Relaxed surfaces of Fe2Ni13O16 (C2/m)

Miller indices refer to the conventional cell with roughly a = 10.2 Å, b = 11.8 Å, c = 5.1 Å, beta = 109.5°. A slab's termination, or an adsorbate's site, needn't be the most stable one. Unless it was free, the lattice is the bulk crystal's, which may come from another functional.

A (20-1) slab (8 Fe, 52 Ni and 64 O atoms), relaxed in r2SCAN with the first 62 atoms held:
124
Lattice="8.3306 0 0 -0.046 8.3308 0 0 0 28.8694" pbc="T T F"
O 2.044 4.177 11.242
Ni 4.182 4.217 11.234
O 3.996 6.26 11.241
O 2.085 0.001 11.268
O 6.234 0.133 11.25
Ni 2.065 2.089 11.255
O 4.151 2.079 11.254
Fe 6.23 2.089 11.255
O 8.308 2.1 11.257
O 6.226 4.045 11.261
Ni 8.268 4.206 11.257
O 0.087 6.249 11.269
Fe 2.042 6.255 11.255
Ni 4.145 8.304 11.253
Ni 8.232 8.293 11.277
O 4.136 4.173 13.203
Ni 2.072 0.015 13.344
O 4.156 0.014 13.344
O 2.059 2.095 13.324
O 6.226 2.088 13.331
Ni 8.31 2.087 13.331
Ni 6.164 4.233 13.341
O 8.299 4.171 13.341
Ni 4.172 6.2 13.333
O 2.036 6.262 13.334
Ni 8.223 6.256 13.31
Ni 6.197 8.283 13.301
O 8.323 0.007 13.35
Ni 4.139 2.15 13.374
Ni 2.113 4.178 13.365
O 6.2 6.26 13.472
O 2.074 0.002 15.418
Fe 4.152 0.013 15.419
O 6.23 0.024 15.42
Ni 8.317 0.013 15.419
O 4.148 1.969 15.425
Ni 2.104 2.141 15.398
Ni 6.19 2.13 15.421
O 8.297 2.101 15.406
O 1.918 4.184 15.405
O 6.34 4.173 15.433
Fe 8.294 4.179 15.419
Ni 2.068 6.227 15.417
Ni 6.154 6.217 15.441
O 8.292 6.256 15.432
O 4.11 6.388 15.414
O 2.059 2.097 17.367
O 4.148 0.012 17.495
Ni 6.232 0.011 17.494
O 8.312 0.019 17.488
Ni 2.061 0.074 17.538
Ni 0.035 2.102 17.528
O 6.222 2.095 17.505
Ni 4.086 2.157 17.505
Ni 2.095 4.124 17.497
Ni 6.145 4.179 17.474
O 8.289 4.186 17.498
Ni 4.119 6.207 17.465
O 2.032 6.269 17.508
O 6.199 6.262 17.514
Ni 8.279 6.27 17.508
O 4.122 4.184 17.635
O 2.261 0.016 7.114
O 6.056 0.02 7.08
Ni 2.01 2.038 7.101
Ni 6.276 2.043 7.111
O 4.147 2.095 7.122
O -0.005 2.268 7.091
O 2.07 4.169 7.107
Ni 4.142 4.177 7.119
O 6.222 4.152 7.108
O -0.023 6.064 7.1
O 4.107 6.25 7.099
Ni 2.001 6.296 7.115
Ni 6.282 6.332 7.055
Fe 8.276 4.174 7.207
Fe 4.115 8.314 7.208
O 6.22 6.249 9.024
Ni 2.015 0.004 9.134
Ni -0.007 2.028 9.132
O 4.168 0.004 9.215
O 2.072 2.08 9.172
Ni 4.149 2.098 9.164
O 6.237 2.088 9.179
O -0.024 4.156 9.214
Ni 2.063 4.162 9.151
O 4.139 4.172 9.17
Ni 6.21 4.227 9.19
O 2.044 6.249 9.177
Ni 4.193 6.249 9.184
Ni 8.241 6.309 9.16
Ni 6.249 8.276 9.162
O 8.325 0.004 9.301
O 6.23 0.022 19.564
Ni 0.019 0.061 19.583
Ni 4.111 0.054 19.583
O 4.252 2.096 19.588
Fe 6.21 2.118 19.619
O 8.183 2.096 19.562
Ni 4.077 4.142 19.61
Ni -0.013 4.153 19.578
O 6.212 4.183 19.587
O 2.028 4.303 19.569
Fe 2.04 6.264 19.619
O 4.106 6.282 19.575
Ni 6.189 6.264 19.59
O 8.274 6.275 19.578
O 2.007 8.236 19.581
O 4.155 0.012 21.624
Ni 6.233 0.015 21.623
O 8.309 0.011 21.62
Ni 2.063 0.114 21.603
Ni 0.063 2.096 21.594
Ni 4.039 2.099 21.609
O 6.228 2.102 21.628
Ni 2.045 4.091 21.599
O 4.13 4.185 21.646
Ni 6.21 4.183 21.644
O 8.281 4.192 21.623
O 2.024 6.269 21.627
Ni 4.115 6.263 21.632
O 6.193 6.269 21.641
Ni 8.278 6.263 21.635
O 2.048 2.103 21.921
